Relaxed surfaces of SmNiBN (P4/nmm)

Miller indices refer to the conventional cell with roughly a = 3.6 Å, c = 7.5 Å. A slab's termination, or an adsorbate's site, needn't be the most stable one. Unless it was free, the lattice is the bulk crystal's, which may come from another functional.

A (001) slab (4 B, 4 N, 4 Ni and 4 Sm atoms), relaxed in r2SCAN:
16
Lattice="3.5578 0 0 0 3.5578 0 0 0 28.2902" pbc="T T F"
N 0.889 0.889 7.71
Sm 2.668 2.668 7.905
B 0.889 0.889 9.162
Ni 2.668 0.889 10.351
Ni 0.889 2.668 10.351
B 2.668 2.668 11.549
Sm 0.889 0.889 12.847
N 2.668 2.668 13.004
N 0.889 0.889 15.286
Sm 2.668 2.668 15.443
B 0.889 0.889 16.741
Ni 2.668 0.889 17.939
Ni 0.889 2.668 17.939
B 2.668 2.668 19.128
Sm 0.889 0.889 20.385
N 2.668 2.668 20.58

A (111) slab (10 B, 10 N, 10 Ni and 10 Sm atoms), relaxed in r2SCAN:
40
Lattice="5.0316 0 0 2.5158 7.9687 0 0 0 26.652" pbc="T T F"
B 5.032 0.707 7.965
N 5.032 2.093 8.121
Sm 2.516 1.939 8.165
Ni 3.72 7.241 8.712
Ni 6.343 7.241 8.712
N 2.516 4.251 8.877
Sm 5.032 4.435 8.895
B 2.516 5.61 9.344
B 5.032 7.898 10.101
N 2.516 1.336 10.549
Sm 5.032 1.194 10.613
Ni 3.767 6.355 10.965
Ni 6.296 6.355 10.965
N 5.032 3.508 11.227
Sm 2.516 3.631 11.346
B 5.032 4.882 11.735
B 2.516 7.09 12.514
Sm 2.516 0.368 12.916
N 5.032 0.516 12.977
Ni 3.775 5.586 13.326
Ni 6.288 5.586 13.326
N 2.516 2.687 13.675
Sm 5.032 2.836 13.736
B 2.516 4.081 14.138
B 5.032 6.29 14.917
Sm 2.516 7.541 15.306
N 5.032 7.664 15.425
Ni 3.767 4.817 15.687
Ni 6.296 4.817 15.687
Sm 2.516 2.01 16.039
N 5.032 1.867 16.103
B 5.032 3.274 16.551
B 2.516 5.562 17.308
Sm 5.032 6.737 17.757
N 2.516 6.921 17.775
Ni 1.312 3.931 17.94
Ni 3.72 3.931 17.94
N 2.516 1.11 18.531
Sm 5.032 1.264 18.487
B 2.516 2.497 18.687

A (110) slab (20 B, 20 N, 20 Ni and 20 Sm atoms), relaxed in r2SCAN:
80
Lattice="5.0316 0 0 0 15.1222 0 0 0 28.0389" pbc="T T F"
Ni 1.258 0 7.954
Ni 3.774 0 7.954
B 2.516 1.282 8.91
Sm 0 2.541 8.928
N 0 4.998 8.886
N 2.516 10.124 8.886
Sm 2.516 12.581 8.928
B 0 13.84 8.91
N 2.516 2.705 8.993
Sm 2.516 5.14 9.024
Sm 0 9.983 9.024
N 0 12.417 8.993
B 0 6.341 9.267
B 2.516 8.781 9.267
Ni 1.258 0 10.295
Ni 3.774 0 10.295
Ni 1.258 7.561 10.273
Ni 3.774 7.561 10.273
N 0 2.621 11.42
N 2.516 12.501 11.42
B 0 1.158 11.466
Sm 2.516 2.479 11.501
N 2.516 4.889 11.452
B 2.516 6.355 11.496
B 0 8.767 11.496
N 0 10.233 11.452
Sm 0 12.644 11.501
B 2.516 13.964 11.466
Sm 0 5.046 11.566
Sm 2.516 10.076 11.566
Ni 1.258 0 12.773
Ni 3.774 0 12.773
Ni 1.258 7.561 12.771
Ni 3.774 7.561 12.771
B 2.516 1.176 14.026
Sm 0 2.482 14.019
N 2.516 2.643 14.004
N 0 4.918 14.035
Sm 2.516 5.079 14.02
B 0 6.385 14.013
B 2.516 8.737 14.013
Sm 0 10.043 14.02
N 2.516 10.204 14.035
N 0 12.479 14.004
Sm 2.516 12.64 14.019
B 0 13.946 14.026
Ni 1.258 0 15.268
Ni 3.774 0 15.268
Ni 1.258 7.561 15.266
Ni 3.774 7.561 15.266
B 0 1.206 16.543
Sm 2.516 2.515 16.473
Sm 0 5.083 16.538
Sm 2.516 10.04 16.538
Sm 0 12.607 16.473
B 2.516 13.916 16.543
N 0 2.672 16.586
N 2.516 4.94 16.619
B 2.516 6.403 16.573
B 0 8.719 16.573
N 0 10.183 16.619
N 2.516 12.45 16.586
Ni 1.258 7.561 17.744
Ni 3.774 7.561 17.744
Ni 1.258 0 17.766
Ni 3.774 0 17.766
B 2.516 1.22 18.772
B 0 13.902 18.772
Sm 0 2.422 19.014
N 0 4.856 19.046
N 2.516 10.266 19.046
Sm 2.516 12.701 19.014
Sm 2.516 5.02 19.111
B 0 6.279 19.129
B 2.516 8.843 19.129
Sm 0 10.102 19.111
N 2.516 2.563 19.153
N 0 12.559 19.153
Ni 1.258 7.561 20.084
Ni 3.774 7.561 20.084
